Relaxed structures: Cu9Al4 with Pd on 8 of 36 Cu sites

The cell and atoms relaxed within their starting symmetry. The learned potential PET-MAD chose the sites of any additives.

The crystal (Al16Cu28Pd8), relaxed in r2SCAN:
{"group": "Cm", "cell": {"a": 12.498, "b": 12.225, "c": 8.756, "beta": 91.58}, "sites": [["Al", "2a", 0.1067, 0, 0.8943], ["Al", "2a", 0.1992, 0, 0.4618], ["Al", "2a", 0.3121, 0.5, 0.4717], ["Al", "2a", 0.3734, 0.5, 0.8877], ["Al", "4b", 0.0011, 0.1864, 0.5368], ["Al", "4b", 0.1413, 0.3236, 0.8082], ["Al", "4b", 0.1691, 0.3614, 0.1845], ["Al", "4b", 0.3285, 0.1357, 0.1808], ["Al", "4b", 0.3657, 0.1713, 0.7997], ["Al", "4b", 0.4945, 0.3702, 0.1369], ["Cu", "2a", 0.0036, 0.5, 0.1398], ["Cu", "2a", 0.0042, 0.5, 0.845], ["Cu", "2a", 0.1103, 0.5, 0.3914], ["Cu", "2a", 0.1647, 0, 0.1717], ["Cu", "2a", 0.1779, 0.5, 0.6765], ["Cu", "2a", 0.1806, 0.5, 0.9698], ["Cu", "2a", 0.3244, 0.5, 0.1769], ["Cu", "2a", 0.3424, 0, 0.6581], ["Cu", "2a", 0.4006, 0, 0.3868], ["Cu", "2a", 0.4876, 0.5, 0.6603], ["Cu", "4b", 0.0009, 0.3229, 0.0149], ["Cu", "4b", 0.0077, 0.3936, 0.6005], ["Cu", "4b", 0.1566, 0.1724, 0.321], ["Cu", "4b", 0.1648, 0.1761, 0.0113], ["Cu", "4b", 0.1808, 0.3243, 0.5019], ["Cu", "4b", 0.3279, 0.1758, 0.5006], ["Cu", "4b", 0.3279, 0.3568, 0.6827], ["Cu", "4b", 0.3442, 0.3276, 0.3227], ["Cu", "4b", 0.4967, 0.3314, 0.8355], ["Pd", "2a", 0.0024, 0, 0.3644], ["Pd", "2a", 0.3085, 0, 0.9568], ["Pd", "4b", 0.0007, 0.3158, 0.316], ["Pd", "4b", 0.1734, 0.1322, 0.6898], ["Pd", "4b", 0.3189, 0.3176, 0.9995]]}
